Relaxed crystal structures

TiRuO4 (P21/c), relaxed in r2SCAN+U:
{"group": "P2_1/c", "cell": {"a": 5.504, "b": 4.602, "c": 5.471, "beta": 114.01}, "sites": [["Ru", "2a", 0, 0, 0], ["Ti", "2d", 0.5, 0, 0.5], ["O", "4e", 0.152, 0.3002, 0.8546], ["O", "4e", 0.6455, 0.2994, 0.3418]]}

TiRuO4 (Cc), relaxed in r2SCAN+U:
{"group": "Cc", "cell": {"a": 5.984, "b": 18.415, "c": 5.493, "beta": 123.15}, "sites": [["Ru", "4a", 0, 0.0619, 0.5], ["Ru", "4a", 0.4934, 0.1867, -0.0058], ["Ti", "4a", 0.5101, 0.0634, 0.4934], ["Ti", "4a", -0.0012, 0.1887, 0.0021], ["O", "4a", 0.8493, 0.1375, 0.1999], ["O", "4a", 0.3358, 0.1374, 0.1941], ["O", "4a", 0.1499, 0.9875, 0.7983], ["O", "4a", 0.6402, 0.9877, 0.797], ["O", "4a", 0.6387, 0.2627, 0.2925], ["O", "4a", 0.1538, 0.2629, 0.3008], ["O", "4a", 0.351, 0.1121, 0.6979], ["O", "4a", 0.8415, 0.1125, 0.6977]]}

TiTcO4 (P21/c), relaxed in r2SCAN+U:
{"group": "P2_1/c", "cell": {"a": 5.517, "b": 4.637, "c": 5.515, "beta": 113.63}, "sites": [["Tc", "2a", 0, 0, 0], ["Ti", "2d", 0.5, 0, 0.5], ["O", "4e", 0.1552, 0.3086, 0.8543], ["O", "4e", 0.6468, 0.3029, 0.3416]]}
